Relaxed structures from a DFT study of these cases:
- a Ga vacancy with added 3 H near the interface of amorphous Al2O3 on amorphous InGaZnO4
- a Ga vacancy near the interface of amorphous Al2O3 on amorphous InGaZnO4

They can include metastable forms and reference structures, such as a clean host or a free molecule. Learned potentials proposed many of the starting structures, and made any amorphous part.

A periodic cell (Al52Ga19H3In20O158Zn20, charge +1, net moment 1 μB), relaxed in r2SCAN:
272
Lattice="11 0 0 0 11 0 0 0 25.6374" pbc="T T T"
O 7.591 9.486 0.238
Ga 8.284 3.751 0.347
O 0.296 9.932 0.28
In 2.583 3.942 0.51
Zn 6.939 0.254 0.671
Zn 3.573 0.526 0.693
O 5.708 7.177 0.654
Ga 5.707 5.296 1.093
O 8.978 5.324 1.104
In 3.582 7.499 1.104
In 9.426 9.095 1.096
O 5.909 3.222 1.182
In 10.961 6.142 1.179
O 1.398 7.722 1.153
O 3.853 5.373 1.336
O 3.121 2.196 1.637
O 9.078 2.646 1.621
O 3.376 9.789 1.588
Zn 10.98 2.897 1.663
O 0.435 0.983 1.778
Zn 1.502 9.636 1.872
O 0.939 4.467 2.189
O 5.832 0.281 2.325
O 8.846 10.579 2.533
Ga 5.832 2.1 2.58
O 9.68 7.525 2.552
O 6.415 5.54 2.88
Zn 8.47 5.798 2.971
Ga 10.426 0.289 3.143
O 4.342 7.686 3.101
Ga 2.877 2.001 3.432
Zn 8.876 2.83 3.535
O 0.449 9.707 3.527
In 4.34 9.87 3.472
O 1.114 6.706 3.719
O 7.175 2.053 3.858
O 4.627 2.667 3.893
Zn 5.013 4.677 3.986
Ga 1.366 4.86 3.978
Ga 10.782 7.953 3.984
O 2.944 0.329 4.132
In 7.466 10.904 4.216
O 9.374 4.518 4.251
Zn 2.93 7.106 4.308
In 6.078 7.314 4.315
O 1.669 2.988 4.354
O 6.096 9.381 4.445
O 10.125 1.437 4.545
O 3.233 5.167 4.582
O 7.975 6.88 5.016
Zn 1.667 10.153 5.051
O 3.044 8.826 5.15
Ga 5.749 2.375 5.503
Zn 0.138 2.897 5.634
O 6.186 4.198 5.556
O 8.845 10.063 5.583
O 10.702 8.072 5.782
O 0.857 4.862 5.898
O 6.634 0.868 6
In 8.323 4.974 5.961
O 5.089 6.787 6.13
In 2.805 3.991 6.361
O 4.157 2.275 6.57
In 8.742 8.217 6.644
In 9.865 0.49 6.658
Zn 0.327 6.492 6.755
O 0.917 10.678 6.763
In 3.934 8.273 6.962
Zn 2.76 0.852 7.13
O 9.747 2.599 7.055
O 1.519 2.475 7.152
Zn 5.659 5.304 7.327
O 9.429 6.245 7.395
O 4.194 10.355 7.415
O 1.799 7.629 7.606
In 6.378 10.796 7.737
O 7.473 4.379 7.78
O 7.036 8.77 7.759
Ga 0.844 9.222 7.938
O 3.994 4.452 8.048
O 8.448 0.359 8.271
In 8.096 2.504 8.502
Ga 4.399 2.645 8.511
O 6.077 1.856 8.639
O 10.143 8.916 8.597
In 0.251 3.007 8.746
Zn 8.524 5.495 9.025
O 3.327 1.144 9.129
O 4.233 8.239 9.065
O 5.963 5.984 9.223
O 10.964 1.002 9.282
Ga 3.895 10.124 9.349
O 1.97 9.692 9.413
O 9.47 3.808 9.649
Zn 2.277 7.516 9.558
In 6.375 8.022 9.566
O 5.714 10.383 9.91
Zn 1.627 0.514 10.04
O 1.68 3.808 10.025
Ga 9.993 7.845 10.181
In 9.399 10.996 10.194
Ga 4.698 5.199 10.268
O 0.502 6.833 10.318
O 8.339 6.969 10.277
O 4.581 3.333 10.377
Zn 6.041 1.389 10.569
O 8.019 1.594 10.614
O 3.215 6.316 10.751
Ga 2.94 2.929 11.157
O 9.677 9.257 11.349
In 1.269 5.269 11.521
In 9.046 3.038 11.65
O 2.231 1.339 11.659
O 6.059 8.21 11.669
O 3.634 9.372 11.718
Ga 4.339 7.408 11.916
O 5.358 5.733 12.031
Zn 7.309 6.363 12.088
Zn 5.481 10.101 12.1
O 10.339 0.597 12.193
O 5.209 1.062 12.23
O 10.96 3.324 12.318
O 7.989 4.575 12.475
O 2.774 4.094 12.574
Ga 0.843 1.501 12.805
Ga 10.619 9.857 12.918
O 0.775 8.358 13.155
Ga 2.526 9.192 13.213
Zn 4.403 4.604 13.432
O 0.396 5.571 13.41
O 3.413 7.453 13.461
H 8.364 8.059 13.533
O 7.936 2.063 13.743
O 1.353 10.742 13.736
Ga 6.07 1.54 13.796
O 7.978 7.208 13.765
H 7.353 10.23 13.883
O 6.421 10.495 13.858
O 5.817 3.432 13.98
Al 7.581 3.936 14.091
Al 10.941 3.973 14.063
Al 0.607 7.024 14.326
O 0.48 2.22 14.443
O 9.491 10.064 14.408
H 6.131 7.726 14.609
O 9.322 3.92 14.819
In 9.382 1.159 14.968
O 3.019 9.284 15.079
O 7.167 5.346 15.201
O 4.021 5.648 15.276
O 10.177 7.334 15.264
Al 3.53 7.513 15.283
O 5.596 7.598 15.416
Al 8.56 6.541 15.525
O 1.866 6.743 15.495
Al 1.782 10.455 15.517
O 5.331 1.413 15.563
O 2.944 3.358 15.746
Al 9.759 8.983 15.82
O 0.597 4.264 15.873
Al 2.347 5.05 15.969
Al 5.607 5.719 16.009
Al 1.284 2.505 16.108
O 2.079 0.96 16.291
O 8.183 8.246 16.281
O 0.332 9.713 16.333
O 7.944 0.362 16.374
Al 4.502 2.801 16.399
Al 6.17 0.272 16.575
Al 9.761 3.792 16.648
O 10.42 1.984 16.664
O 5.58 4.138 16.918
O 5.486 9.716 16.922
O 8.934 5.401 17.021
Al 6.58 8.247 16.983
O 8.074 3.031 17.134
O 3.768 7.634 17.239
Al 7.273 4.57 17.481
O 6.506 6.429 17.473
O 2.356 5.244 17.748
Al 8.049 1.438 17.809
O 2.66 10.177 17.762
O 4.124 1.951 17.903
Al 4.068 9.243 17.859
O 1.479 2.644 18.041
Al 2.527 1.043 18.145
Al 0.875 9.64 18.066
O 6.415 0.896 18.29
Al 2.592 6.868 18.343
O 10.293 3.675 18.484
O 1.275 7.99 18.527
Al 10.846 1.905 18.668
Al 1.125 4.346 18.717
O 10.156 9.198 18.692
O 0.801 0.281 18.821
O 6.808 8.524 18.755
O 9.269 1.006 18.95
O 0.148 5.816 19.103
Al 7.201 6.786 19.184
O 7.5 4.801 19.274
Al 9.438 5.122 19.298
Al 5.051 1.593 19.407
O 8.93 6.883 19.434
Al 10.642 7.534 19.351
O 4.506 9.265 19.646
Al 9.429 10.415 19.724
O 3.27 0.92 19.903
O 3.399 6.715 19.92
Al 6.32 9.785 19.942
O 5.976 2.815 20.438
O 1.924 4.214 20.351
O 5.919 6.391 20.361
O 0.433 1.988 20.453
O 7.928 10.213 20.533
Al 0.944 0.256 20.723
O 5.584 0.341 20.679
Al 6.145 4.63 20.781
Al 4.768 7.708 20.773
O 2.017 9.777 20.85
Al 3.701 10.487 20.902
O 9.745 4.702 20.996
Al 2.93 5.472 21.077
O 0.06 7.557 21.086
O 10.394 10.479 21.148
Al 1.316 3.008 21.517
O 6.179 8.75 21.488
O 4.375 4.593 21.641
Al 6.597 1.655 21.797
Al 0.024 5.806 21.833
Al 1.635 8.212 21.816
O 3.573 8.229 22.03
O 1.79 6.3 22.139
Al 7.592 9.613 22.175
O 8.259 2.339 22.269
O 7.174 4.863 22.3
Al 8.847 4.194 22.429
O 1.019 0.53 22.534
O 2.716 2.481 22.527
O 0.464 4.008 22.659
O 3.89 10.95 22.702
O 6.915 0.096 22.949
Al 4.162 3.398 22.934
Al 10.617 10.295 22.913
O 9.059 9.101 23.022
O 5.614 2.404 23.108
O 9.773 5.956 23.125
Al 2.497 0.872 23.31
O 0.779 8.919 23.317
O 5.019 6.439 23.585
Al 6.576 5.771 23.716
Al 4.136 7.904 23.658
Al 5.327 10.826 23.745
Al 9.276 7.482 23.796
Al 8.744 1.762 23.894
O 10.02 0.555 24.215
O 9.328 3.55 24.218
O 7.569 7.186 24.194
O 5.355 9.125 24.261
Al 0.117 3.951 24.351
O 4.089 3.496 24.7
O 2.826 8.041 24.786
O 2.173 0.533 24.968
Al 5.731 2.649 25.017
Al 1.05 8.417 25.047
O 6.705 4.611 25.093
O 5.195 0.82 25.215
O 7.511 1.944 25.172
O 1.014 5.165 25.229
Al 6.562 8.234 25.224
O 10.272 7.686 25.253
O 0.606 2.59 25.367
Al 0.477 0.757 25.543

A periodic cell (Al52Ga19H3In20O158Zn20, charge +2), relaxed in r2SCAN:
272
Lattice="11 0 0 0 11 0 0 0 25.6374" pbc="T T T"
O 7.57 9.481 0.229
O 0.276 9.92 0.249
Ga 8.287 3.754 0.292
In 2.572 3.949 0.506
Zn 6.929 0.246 0.682
Zn 3.539 0.541 0.681
O 5.705 7.183 0.672
Ga 5.686 5.294 1.083
O 8.971 5.317 1.103
In 3.572 7.511 1.08
O 1.389 7.725 1.143
In 9.409 9.093 1.053
O 5.847 3.23 1.175
In 10.957 6.144 1.171
O 3.834 5.385 1.335
O 9.088 2.705 1.618
Zn 0.001 2.892 1.645
O 3.345 9.816 1.604
O 0.4 0.972 1.747
O 3.084 2.198 1.657
Zn 1.467 9.645 1.848
O 0.931 4.473 2.191
O 5.835 0.292 2.369
O 9.648 7.541 2.53
O 8.797 10.615 2.459
Ga 5.795 2.126 2.577
O 6.388 5.54 2.878
Zn 8.447 5.819 2.959
Ga 10.375 0.294 3.1
O 4.295 7.692 3.093
Ga 2.844 2.016 3.453
Zn 8.862 2.865 3.523
O 0.408 9.726 3.511
In 4.27 9.877 3.497
O 1.048 6.704 3.722
O 7.153 2.115 3.84
O 4.596 2.691 3.901
Zn 4.973 4.696 3.977
Ga 1.326 4.863 3.992
Ga 10.737 7.977 3.969
In 7.372 10.914 4.114
O 2.912 0.36 4.197
O 9.383 4.546 4.243
Zn 2.868 7.111 4.26
In 6.034 7.315 4.284
O 1.632 3.004 4.371
O 10.109 1.466 4.497
O 6.024 9.378 4.469
O 3.2 5.186 4.594
O 7.942 6.877 4.966
O 2.954 8.82 5.124
Zn 1.598 10.176 5.064
O 8.778 10.052 5.445
Ga 5.734 2.414 5.492
O 6.174 4.24 5.563
Zn 0.154 2.92 5.674
O 10.653 8.111 5.774
O 6.598 0.881 5.934
O 0.852 4.898 5.937
In 8.335 4.994 5.951
O 5.072 6.804 6.126
In 2.803 4.056 6.414
In 9.774 0.518 6.478
In 8.665 8.226 6.544
O 4.166 2.344 6.594
Zn 0.295 6.54 6.758
O 0.819 10.726 6.763
In 3.88 8.283 6.919
O 9.759 2.608 7.049
Zn 2.771 0.907 7.093
O 1.53 2.505 7.188
Zn 5.691 5.346 7.321
O 4.139 10.377 7.325
O 9.396 6.304 7.387
O 1.737 7.687 7.621
In 6.356 10.802 7.648
O 7.042 8.786 7.726
O 7.484 4.422 7.775
Ga 0.811 9.293 7.96
O 8.449 0.394 8.138
O 4.034 4.505 8.085
In 8.111 2.534 8.504
Ga 4.43 2.671 8.541
O 6.106 1.876 8.631
O 10.134 9.05 8.725
In 0.242 3.02 8.781
Zn 8.529 5.552 9.05
O 4.212 8.271 9.014
O 3.349 1.151 9.113
O 5.998 6.038 9.208
Ga 3.9 10.171 9.258
O 1.982 9.742 9.397
O 10.966 1.129 9.609
O 9.444 3.834 9.648
Zn 2.285 7.569 9.563
In 6.374 8.093 9.565
O 5.734 10.376 9.749
O 1.684 3.883 10.001
In 9.382 10.89 9.979
Zn 1.687 0.528 10.098
Ga 4.691 5.227 10.214
O 8.382 7.051 10.309
Ga 10.03 7.925 10.294
O 4.575 3.359 10.382
O 0.526 6.902 10.354
Zn 6.12 1.242 10.52
O 8.091 1.504 10.574
O 3.238 6.363 10.719
Ga 2.917 3.007 11.146
O 9.842 9.428 11.412
In 1.196 5.294 11.538
O 2.258 1.405 11.695
In 9.096 2.941 11.671
O 6.079 8.256 11.656
O 3.613 9.352 11.753
Ga 4.358 7.445 11.889
O 5.401 5.767 11.973
Zn 7.365 6.375 12.103
O 5.351 0.962 12.219
O 10.973 3.419 12.296
Zn 5.437 10.037 12.286
O 8.041 4.556 12.424
O 2.805 4.222 12.526
O 10.193 0.813 12.791
Ga 0.916 1.524 12.907
Ga 10.632 9.92 13.083
Ga 2.518 9.137 13.235
O 0.766 8.367 13.262
Zn 4.359 4.832 13.428
O 0.441 5.624 13.468
O 3.464 7.393 13.469
H 8.543 8.016 13.577
Ga 5.937 1.849 13.669
O 7.807 2.12 13.752
O 8.114 7.176 13.772
O 1.385 10.746 13.762
O 5.786 3.65 13.923
H 7.351 9.89 14.048
Al 0.024 4.021 14.085
Al 7.634 3.986 14.062
O 6.431 10.192 14.142
O 0.959 2.527 14.369
Al 0.637 7.037 14.44
O 9.434 9.917 14.509
H 6.188 7.708 14.615
O 9.38 3.859 14.796
In 9.296 1.098 14.873
O 3.109 9.291 15.052
O 7.233 5.348 15.191
O 4.066 5.656 15.318
Al 3.608 7.512 15.304
O 5.302 1.39 15.396
O 10.234 7.268 15.436
O 5.647 7.556 15.41
Al 8.601 6.506 15.594
O 1.939 6.771 15.558
Al 1.869 10.447 15.56
O 3.029 3.394 15.847
Al 6.201 10.918 15.781
O 0.625 4.314 15.988
Al 2.394 5.064 16.034
Al 5.673 5.667 16.015
Al 9.795 8.927 15.956
Al 1.378 2.537 16.102
O 7.847 0.319 16.286
O 2.167 0.978 16.278
O 8.194 8.183 16.336
O 0.409 9.682 16.319
Al 4.554 2.728 16.417
O 10.495 1.944 16.47
Al 9.777 3.685 16.637
O 5.536 9.71 16.845
O 5.645 4.067 16.888
Al 6.578 8.204 17.008
O 8.922 5.279 17.075
O 8.061 2.884 17.195
O 3.845 7.669 17.252
Al 7.29 4.442 17.541
O 6.511 6.384 17.494
O 2.691 10.161 17.702
Al 7.883 1.244 17.805
O 2.426 5.255 17.807
Al 4.146 9.297 17.842
O 4.232 1.871 17.912
O 1.507 2.605 18.041
Al 0.928 9.61 18.048
Al 2.582 1.027 18.136
Al 2.671 6.894 18.342
O 10.305 3.587 18.467
O 1.311 7.967 18.535
O 6.466 0.581 18.638
Al 10.857 1.841 18.644
O 10.159 9.142 18.593
Al 1.143 4.318 18.67
O 0.839 0.239 18.806
O 9.299 0.893 18.788
O 6.802 8.521 18.764
O 0.123 5.772 19.013
Al 9.427 5.07 19.241
Al 7.2 6.784 19.189
O 7.496 4.761 19.308
Al 10.656 7.49 19.28
O 8.942 6.853 19.407
Al 5.077 1.534 19.463
O 4.545 9.346 19.622
Al 9.453 10.362 19.668
Al 6.373 9.997 19.794
O 3.272 0.907 19.909
O 3.449 6.748 19.925
O 1.901 4.237 20.341
O 0.433 1.951 20.438
O 5.944 6.395 20.388
O 5.963 2.816 20.451
O 7.971 10.25 20.538
Al 0.983 0.225 20.701
Al 4.841 7.78 20.743
Al 6.15 4.626 20.782
O 5.528 0.369 20.867
O 2.062 9.764 20.85
Al 3.748 10.496 20.944
O 9.75 4.693 20.965
Al 2.958 5.483 21.047
O 0.103 7.498 21.02
O 10.447 10.392 21.081
Al 1.312 2.998 21.487
O 6.188 8.804 21.466
O 4.371 4.593 21.652
Al 6.574 1.662 21.816
Al 0.034 5.763 21.828
Al 1.675 8.212 21.793
O 3.606 8.223 22.017
O 1.799 6.303 22.114
Al 7.581 9.634 22.146
O 8.246 2.335 22.25
O 7.175 4.853 22.305
Al 8.838 4.166 22.4
O 1.001 0.502 22.52
O 2.7 2.465 22.512
O 0.463 4.002 22.64
O 3.86 10.925 22.766
Al 4.141 3.387 22.932
Al 10.607 10.267 22.868
O 6.968 0.115 23.018
O 9.058 9.089 22.986
O 5.604 2.408 23.135
O 9.778 5.955 23.095
Al 2.47 0.862 23.311
O 0.767 8.883 23.28
O 5.017 6.435 23.639
Al 4.144 7.911 23.648
Al 6.578 5.763 23.713
Al 9.271 7.478 23.768
Al 5.337 10.827 23.756
Al 8.687 1.707 23.868
O 9.996 0.534 24.187
O 9.312 3.54 24.194
O 7.574 7.171 24.198
Al 0.1 3.939 24.333
O 5.353 9.123 24.266
O 4.058 3.486 24.7
O 2.818 8.044 24.769
O 2.141 0.535 24.97
Al 5.705 2.644 25.026
Al 1.039 8.406 25.021
O 6.698 4.612 25.101
O 5.192 0.813 25.242
O 7.504 1.958 25.193
O 0.994 5.154 25.22
O 10.266 7.67 25.233
Al 6.555 8.221 25.213
O 0.579 2.581 25.349
Al 0.438 0.749 25.508

A periodic cell (Al52Ga19H3In20O158Zn20), relaxed in r2SCAN:
272
Lattice="11 0 0 0 11 0 0 0 25.6374" pbc="T T T"
O 7.575 9.479 0.222
O 0.282 9.917 0.241
Ga 8.304 3.756 0.314
In 2.575 3.949 0.495
Zn 6.957 0.252 0.687
Zn 3.557 0.543 0.687
O 5.714 7.186 0.667
In 9.415 9.092 1.042
Ga 5.695 5.299 1.075
O 8.976 5.33 1.099
In 3.584 7.513 1.077
O 1.395 7.724 1.14
O 5.844 3.228 1.174
In 10.956 6.144 1.177
O 3.841 5.386 1.317
O 3.086 2.204 1.645
O 9.091 2.661 1.601
Zn 10.994 2.89 1.639
O 3.352 9.813 1.596
O 0.415 0.969 1.741
Zn 1.475 9.655 1.836
O 0.939 4.464 2.179
O 5.828 0.288 2.355
O 8.792 10.614 2.44
O 9.643 7.551 2.524
Ga 5.8 2.122 2.573
O 6.396 5.55 2.861
Zn 8.449 5.823 2.954
Ga 10.364 0.306 3.081
O 4.305 7.697 3.082
Ga 2.842 2.026 3.44
Zn 8.864 2.885 3.5
O 0.4 9.736 3.483
In 4.272 9.879 3.491
O 1.045 6.706 3.684
O 7.169 2.105 3.811
O 4.595 2.689 3.888
Ga 10.744 7.986 3.949
Zn 4.982 4.7 3.961
Ga 1.333 4.866 3.971
In 7.374 10.926 4.106
O 2.908 0.364 4.164
O 9.377 4.556 4.246
Zn 2.868 7.111 4.237
In 6.036 7.321 4.283
O 1.631 3.005 4.366
O 10.111 1.478 4.475
O 6.029 9.387 4.457
O 3.203 5.188 4.558
O 7.942 6.89 4.965
Zn 1.591 10.194 5.031
O 2.934 8.826 5.091
O 8.783 10.077 5.436
Ga 5.712 2.441 5.496
O 6.172 4.247 5.524
Zn 0.126 2.965 5.664
O 10.671 8.136 5.747
O 6.581 0.905 5.909
O 0.856 4.921 5.897
In 8.294 4.989 5.946
O 5.052 6.824 6.107
In 2.795 4.067 6.388
In 9.768 0.558 6.466
In 8.686 8.246 6.538
O 4.148 2.358 6.587
Zn 0.301 6.554 6.724
O 0.821 10.761 6.722
In 3.855 8.296 6.892
O 9.725 2.638 7.02
Zn 2.737 0.954 7.064
O 1.498 2.541 7.173
O 4.1 10.409 7.244
Zn 5.652 5.371 7.338
O 9.417 6.314 7.355
O 1.737 7.702 7.604
In 6.343 10.846 7.623
O 7.036 8.825 7.686
O 7.452 4.436 7.772
Ga 0.82 9.32 7.903
O 3.989 4.527 8.049
O 8.43 0.421 8.115
In 8.09 2.563 8.513
O 6.079 1.921 8.638
Ga 4.404 2.726 8.566
O 10.115 9.051 8.597
In 0.252 3.047 8.8
Zn 8.585 5.505 8.989
O 4.189 8.333 8.99
O 3.319 1.181 9.092
O 5.928 6.089 9.221
Ga 3.87 10.238 9.151
O 1.962 9.771 9.36
O 10.965 1.109 9.521
In 6.303 8.128 9.495
O 9.449 3.807 9.647
Zn 2.26 7.599 9.569
O 5.691 10.428 9.672
O 1.689 3.907 10.016
In 9.366 10.923 9.95
Zn 1.665 0.538 10.121
Ga 9.995 7.891 10.102
O 8.325 7.061 10.166
Ga 4.667 5.3 10.287
O 4.53 3.432 10.394
O 0.49 6.908 10.355
Zn 6.118 1.219 10.528
O 8.076 1.492 10.568
O 3.22 6.438 10.76
Ga 2.874 3.03 11.21
O 9.813 9.375 11.254
In 1.174 5.319 11.608
O 6.011 8.607 11.644
O 2.208 1.403 11.713
In 9.199 2.807 11.745
Zn 7.513 6.188 11.845
O 3.479 9.323 11.867
O 5.477 5.989 11.961
Ga 4.282 7.514 11.972
O 5.305 1.164 12.25
H 6.8 8.404 12.195
O 10.971 3.636 12.271
O 8.161 4.521 12.391
O 2.845 4.273 12.536
Zn 5.04 10.298 12.498
O 10.133 1.014 12.76
Ga 0.957 1.239 13.047
O 8.368 7.775 12.963
Ga 9.889 9.016 13.053
Zn 4.348 4.962 13.443
O 0.589 8.266 13.416
Ga 2.349 9.074 13.36
O 3.361 7.336 13.529
O 0.553 5.606 13.633
Ga 5.936 2.084 13.674
O 7.793 2.185 13.744
H 8.027 7.647 13.86
O 1.562 10.72 13.905
O 5.892 3.883 13.961
Al 0.065 3.977 14.07
Al 7.767 4.096 14.06
O 6.024 10.02 14.209
O 0.99 2.486 14.346
H 5.915 9.076 14.485
O 9.478 9.926 14.565
Al 0.626 6.967 14.659
In 9.306 1.073 14.786
O 9.433 3.784 14.846
O 7.486 5.638 15.031
O 3.105 9.202 15.147
O 5.323 1.487 15.361
O 4.11 5.644 15.359
Al 3.699 7.488 15.386
O 5.623 7.586 15.456
O 10.152 7.23 15.578
O 1.972 6.762 15.73
Al 1.936 10.414 15.666
Al 6.126 10.953 15.741
Al 5.825 5.762 15.845
O 3.062 3.383 15.855
Al 9.807 8.973 16.033
Al 1.411 2.505 16.092
O 0.66 4.251 16.073
Al 2.45 5.041 16.093
O 7.798 0.318 16.209
Al 8.6 6.503 16.169
O 2.24 0.976 16.32
Al 4.602 2.787 16.427
O 8.188 8.277 16.412
O 0.438 9.657 16.386
O 10.526 1.857 16.476
Al 9.828 3.565 16.672
O 5.756 4.128 16.771
Al 6.492 8.234 16.944
O 5.497 9.788 16.885
O 8.07 2.81 17.244
O 8.967 5.121 17.225
O 6.774 6.354 17.4
O 3.901 7.643 17.377
Al 7.285 4.335 17.639
O 2.698 10.15 17.726
Al 7.9 1.154 17.776
O 4.305 1.927 17.929
O 2.501 5.195 17.87
Al 4.15 9.285 17.895
O 1.538 2.564 18.074
Al 0.953 9.573 18.106
Al 2.634 1.041 18.153
Al 2.692 6.851 18.388
O 10.328 3.498 18.515
O 1.346 7.94 18.597
O 10.18 9.089 18.616
O 6.496 0.54 18.664
Al 10.884 1.778 18.661
Al 1.153 4.286 18.67
O 6.724 8.484 18.736
O 9.315 0.81 18.767
O 0.852 0.198 18.857
O 0.125 5.735 18.942
Al 9.461 5.025 19.239
Al 7.214 6.787 19.176
Al 10.686 7.432 19.317
O 7.482 4.709 19.364
O 8.946 6.818 19.365
Al 5.119 1.507 19.479
O 4.541 9.335 19.67
Al 9.467 10.305 19.682
Al 6.373 9.962 19.8
O 3.341 0.882 19.893
O 3.441 6.726 19.988
O 1.889 4.226 20.368
O 5.942 6.372 20.353
O 0.443 1.915 20.468
O 5.979 2.792 20.472
O 7.979 10.165 20.529
Al 0.96 0.197 20.74
Al 6.159 4.611 20.795
Al 4.839 7.751 20.76
O 5.565 0.342 20.892
O 2.056 9.759 20.874
O 9.776 4.69 20.969
O 0.1 7.471 21.045
Al 3.75 10.468 20.964
Al 2.948 5.459 21.097
O 10.425 10.384 21.116
Al 1.303 2.987 21.499
O 6.2 8.753 21.487
O 4.385 4.566 21.659
Al 6.596 1.645 21.827
Al 0.06 5.769 21.837
Al 1.663 8.167 21.796
O 3.608 8.242 22.026
O 1.825 6.272 22.189
Al 7.586 9.601 22.155
O 8.261 2.331 22.262
O 7.187 4.849 22.313
Al 8.865 4.18 22.405
O 2.701 2.443 22.513
O 0.996 0.474 22.558
O 0.454 3.974 22.657
O 3.868 10.925 22.776
Al 4.15 3.357 22.928
Al 10.603 10.24 22.896
O 6.988 0.093 23.023
O 9.059 9.071 23.011
O 5.614 2.383 23.141
O 9.789 5.923 23.117
Al 2.472 0.847 23.323
O 0.769 8.862 23.293
O 5.027 6.437 23.624
Al 4.149 7.908 23.647
Al 6.581 5.756 23.716
Al 9.284 7.454 23.775
Al 5.351 10.826 23.758
Al 8.7 1.714 23.883
O 9.995 0.528 24.208
O 9.314 3.532 24.214
O 7.584 7.16 24.202
Al 0.098 3.944 24.344
O 5.36 9.121 24.267
O 4.065 3.474 24.694
O 2.832 8.047 24.776
O 2.152 0.534 24.984
Al 5.716 2.639 25.03
Al 1.049 8.394 25.023
O 6.702 4.606 25.103
O 5.201 0.807 25.244
O 7.502 1.949 25.192
O 0.997 5.158 25.224
O 10.273 7.662 25.238
Al 6.562 8.218 25.208
O 0.593 2.582 25.348
Al 0.445 0.75 25.509
